Relaxed point defects in Sc4GaN3 (P63/mmc)

Each is one defect in a periodic cell, named by the atoms that it adds and removes. Nearby atoms may have rearranged, and its site needn't be the most stable one. Unless it was free, the lattice is the bulk crystal's, which may come from another functional.

O in place of one N atom (Ga14N41OSc56), relaxed in r2SCAN:
112
Lattice="-8.0003 -2.7714 0 6.4003 -5.5428 0 0 0 24.4104" pbc="T T T"
N -3.192 -5.555 0
N -0.006 -5.556 0
N 3.214 -5.542 0
N -4.814 -2.772 0
N -1.594 -2.759 0
N 1.592 -2.76 0
O 0 0 0
Sc 1.597 -6.466 1.266
Sc -1.6 -6.433 1.286
Sc -6.371 -3.712 1.286
Sc -3.2 -3.695 1.263
Sc 0.002 -3.692 1.266
Sc 3.201 -3.698 1.266
Sc -1.63 -0.94 1.286
N -0.008 -7.395 2.625
N -4.808 -4.614 2.628
N -1.6 -4.628 2.628
N 1.6 -4.619 2.641
N 4.808 -4.623 2.625
N -3.192 -1.843 2.628
N 0 -1.839 2.625
Sc -3.205 -5.541 3.797
Sc 0.003 -5.544 3.802
Sc 3.2 -5.539 3.802
Sc -4.796 -2.768 3.797
Sc -1.599 -2.777 3.797
Sc 1.597 -2.774 3.802
Sc 0 0 3.799
Ga -1.616 -6.451 6.098
Ga 1.606 -6.48 6.099
Ga -6.379 -3.689 6.098
Ga -3.2 -3.695 6.099
Ga -0.014 -3.693 6.099
Ga 3.209 -3.684 6.099
Ga -1.606 -0.945 6.098
Sc -3.2 -5.542 8.409
Sc 0 -5.543 8.405
Sc 3.201 -5.543 8.405
Sc -4.799 -2.772 8.409
Sc -1.601 -2.772 8.409
Sc 1.6 -2.771 8.405
Sc 0 0 8.403
N -0.001 -7.39 9.56
N -4.801 -4.619 9.562
N -1.599 -4.62 9.562
N 1.6 -4.619 9.559
N 4.801 -4.62 9.56
N -3.2 -1.847 9.562
N 0 -1.847 9.56
Sc -1.6 -6.467 10.94
Sc 1.6 -6.466 10.94
Sc -6.401 -3.695 10.94
Sc -3.2 -3.695 10.942
Sc 0 -3.695 10.94
Sc 3.2 -3.695 10.94
Sc -1.6 -0.923 10.94
N -3.2 -5.543 12.205
N 0 -5.543 12.205
N 3.2 -5.543 12.205
N -4.8 -2.771 12.205
N -1.6 -2.771 12.205
N 1.6 -2.771 12.205
N 0 0 12.205
Sc 0 -7.391 13.47
Sc -4.8 -4.619 13.47
Sc -1.6 -4.619 13.47
Sc 1.6 -4.619 13.469
Sc 4.801 -4.619 13.47
Sc -3.2 -1.848 13.47
Sc 0 -1.847 13.47
N 1.6 -6.468 14.848
N -0.001 -3.695 14.848
N 3.201 -3.695 14.848
N -1.6 -6.467 14.85
N -6.401 -3.695 14.85
N -3.2 -3.695 14.851
N -1.599 -0.924 14.85
Sc -3.2 -5.543 16.005
Sc 0.001 -5.542 16.001
Sc 3.199 -5.542 16.001
Sc -4.801 -2.771 16.005
Sc -1.6 -2.771 16.005
Sc 1.6 -2.772 16.001
Sc 0 0 16.007
Ga 0.006 -7.369 18.312
Ga -4.809 -4.631 18.311
Ga -1.586 -4.621 18.311
Ga 1.6 -4.619 18.311
Ga 4.779 -4.625 18.312
Ga 0.016 -1.863 18.312
Ga -3.206 -1.834 18.311
Sc -3.197 -5.541 20.609
Sc -0.001 -5.537 20.614
Sc 3.196 -5.546 20.614
Sc -4.8 -2.775 20.609
Sc -1.603 -2.77 20.609
Sc 1.605 -2.773 20.614
Sc 0 0 20.611
N -1.6 -6.476 21.785
N 1.592 -6.471 21.782
N -6.408 -3.691 21.785
N -3.2 -3.695 21.769
N 0 -3.686 21.782
N 3.208 -3.7 21.782
N -1.593 -0.919 21.785
Sc 0.029 -7.374 23.124
Sc -4.802 -4.616 23.144
Sc -1.602 -4.622 23.144
Sc 1.6 -4.619 23.148
Sc 4.771 -4.602 23.124
Sc 0 -1.881 23.124
Sc -3.197 -1.848 23.144
